Relaxed structures: In0.5625Al0.1875Ga0.25As/GaAs0.875Sb0.125 on InP(001)

Each layer is strained to the substrate's lattice, and an alloy is one quasirandom cell.

A superlattice of the two layers (Al4As45Ga29In15Sb3), relaxed in r2SCAN:
96
Lattice="8.3226 0 0 0 8.3226 0 0 0 34.3676" pbc="T T T"
Ga 4.171 4.142 0.676
In 8.304 4.158 0.74
In 0.009 0.003 0.797
In 4.145 0.02 0.772
As 2.199 4.162 2.139
As 6.114 4.063 2.197
As 6.231 0.105 2.345
As 2.084 8.316 2.341
Al 6.198 2.128 3.733
In 6.196 6.201 3.72
In 2.124 2.14 3.797
In 2.135 6.177 3.801
As 8.199 2.202 5.167
As 4.29 2.087 5.295
As 8.294 6.134 5.254
As 4.2 6.242 5.389
Al 4.213 0.019 6.686
In 8.254 0.025 6.665
Ga 4.215 4.147 6.682
Ga 8.259 4.149 6.661
As 2.073 4.146 7.921
As 2.179 0.011 8.023
As 6.239 4.155 8.12
As 6.124 0.001 8.229
In 2.12 2.117 9.542
Al 6.211 2.114 9.535
In 2.117 6.202 9.535
Ga 6.207 6.199 9.536
As 8.219 2.089 10.908
As 8.211 6.234 10.932
As 4.275 2.202 11.033
As 4.277 6.127 11.057
In 4.241 0.017 12.482
In 8.236 0.015 12.474
Ga 4.229 4.147 12.529
In 8.265 4.147 12.5
As 2.176 4.162 13.884
As 2.075 8.319 13.906
As 6.156 4.063 14.074
As 6.242 0.099 14.156
In 2.096 2.072 15.46
In 2.105 6.249 15.462
Al 6.227 2.099 15.567
In 6.228 6.22 15.567
As 4.22 2.067 17.006
As 8.265 2.082 16.976
As 0.042 6.245 17.062
As 4.126 6.258 17.097
Ga 0.001 0.018 18.397
Ga 4.162 0.021 18.427
Ga 0.084 4.144 18.353
Ga 4.075 4.141 18.36
As 2.078 0.019 19.778
As 6.247 0.003 19.792
As 2.081 4.143 19.79
Sb 6.241 4.166 19.803
Ga 2.08 6.25 21.144
Ga 6.237 1.991 21.23
Ga 2.086 2.073 21.166
Ga 6.245 6.339 21.24
As 0.013 2.065 22.527
As 4.15 2.062 22.567
As 0.02 6.261 22.555
As 4.144 6.261 22.558
Ga 0.019 0.023 23.897
Ga 0.003 4.141 23.877
Ga 4.162 4.163 23.912
Ga 4.146 8.321 23.936
As 2.062 0.016 25.259
As 6.265 0.013 25.26
As 2.062 4.146 25.261
As 6.266 4.147 25.26
Ga 2.073 2.062 26.641
Ga 6.342 6.243 26.592
Ga 1.994 6.259 26.569
Ga 6.253 2.078 26.662
As 0.02 2.062 28.029
As 4.144 2.058 28.014
As 0.023 6.262 28.025
Sb 4.152 6.25 28.018
Ga 0.09 4.159 29.348
Ga 4.061 4.059 29.421
Ga 0.007 0.005 29.451
Ga 4.157 0.085 29.495
As 6.239 0.021 30.848
As 2.06 4.149 30.828
Sb 6.255 4.146 30.816
As 2.084 0.011 30.851
Ga 2.07 2.086 32.212
Ga 2.095 6.236 32.214
Ga 6.253 2.007 32.293
Ga 6.223 6.321 32.258
As 0.021 2.055 33.577
As 4.141 2.142 33.597
As 4.159 6.182 33.632
As -0.001 6.266 33.56
